Relaxed surfaces of TaSi2 (Cmcm)

Miller indices refer to the conventional cell with roughly a = 3.5 Å, b = 14.1 Å, c = 3.5 Å. A slab's termination, or an adsorbate's site, needn't be the most stable one. Unless it was free, the lattice is the bulk crystal's, which may come from another functional.

A (111) slab (40 Si and 20 Ta atoms), relaxed in r2SCAN:
60
Lattice="7.3286 0 0 -1.708 9.8861 0 0 0 27.2511" pbc="T T F"
Si 3.209 6.368 7.539
Si 2.788 8.735 7.565
Si 0.343 4.577 8.07
Si -0.576 9.507 8.143
Ta 0.735 7.181 8.488
Ta 1.263 2.163 8.568
Si 4.99 7.864 8.566
Si 6.026 2.954 8.812
Ta 5.965 0.394 9.188
Ta 5.097 5.354 9.187
Si 3.477 1.29 9.715
Si 3.044 3.733 9.735
Si 2.649 6.202 9.929
Si 2.201 8.72 9.945
Si -0.666 7.018 10.58
Si 0.206 2.075 10.721
Ta 0.631 4.66 10.836
Ta -0.234 9.576 10.862
Ta 5.001 2.799 11.513
Ta 4.163 7.754 11.553
Si 6.132 0.429 11.679
Si 5.293 5.385 11.668
Si 2.61 3.635 12.315
Si 3.036 1.175 12.351
Si 2.182 6.111 12.394
Si 1.733 8.582 12.41
Si -0.48 4.368 13.153
Si -1.337 9.304 13.179
Ta 0.645 2.023 13.268
Ta -0.209 6.969 13.252
Ta 4.975 0.188 13.983
Ta 4.122 5.128 14
Si 5.25 2.793 14.072
Si 4.392 7.73 14.098
Si 2.18 3.516 14.841
Si 2.584 1.036 14.9
Si 1.731 5.986 14.857
Si 1.302 8.463 14.936
Si 6.817 1.782 15.573
Si 5.948 6.712 15.583
Ta -0.251 4.343 15.698
Ta -1.089 9.298 15.738
Ta 4.147 2.522 16.389
Ta 3.282 7.437 16.415
Si 5.415 0.136 16.53
Si 4.578 5.08 16.671
Si 1.711 3.378 17.306
Si 1.263 5.896 17.322
Si 2.144 0.921 17.536
Si 0.868 8.365 17.516
Ta 6.985 1.818 18.063
Ta 6.145 6.743 18.064
Si 5.216 9.143 18.439
Ta 4.358 0.048 18.683
Si 6.251 4.233 18.686
Ta 3.178 4.916 18.763
Si 4.488 2.59 19.108
Si 3.57 7.521 19.181
Si 1.125 3.362 19.686
Si 0.704 5.729 19.712

A (132) slab (28 Si and 14 Ta atoms), relaxed in r2SCAN:
42
Lattice="7.9193 0 0 -3.1774 7.5006 0 0 0 24.6895" pbc="T T F"
Si 0.398 0.548 7.502
Si 3.576 4.728 7.496
Ta 2.008 2.68 7.822
Si 4.351 1.773 7.916
Si -1.982 4.748 8.02
Ta -0.514 6.996 8.339
Si 0.364 4.495 8.745
Si 1.996 7.185 8.793
Ta 6.724 2.221 9.088
Si 1.141 1.225 9.634
Ta 4.272 6.357 9.614
Si 2.718 4.198 9.735
Si 5.138 3.892 10.388
Ta 3.506 1.731 10.582
Si -1.231 6.729 10.649
Si 5.898 0.723 10.986
Si -0.411 3.644 11.161
Ta 1.155 5.846 11.173
Si 1.962 3.387 12.002
Ta 0.385 1.224 12.063
Si 3.561 6.229 12.059
Si 2.778 0.263 12.631
Ta -1.966 5.267 12.627
Si 4.376 3.104 12.687
Ta 5.184 0.646 13.516
Si -1.17 2.847 13.529
Si 0.441 5.769 13.703
Si 4.392 7.263 14.041
Ta 2.833 4.76 14.107
Si 1.2 2.6 14.301
Si 3.621 2.293 14.955
Ta 2.066 0.134 15.076
Si 5.197 5.266 15.056
Ta -0.385 4.27 15.601
Si 5.975 1.996 15.944
Si 1.165 6.807 15.896
Ta 3.675 6.996 16.35
Si 0.401 1.743 16.669
Si 1.987 4.718 16.773
Ta 4.331 3.811 16.867
Si 2.763 1.763 17.194
Si -1.978 5.943 17.188
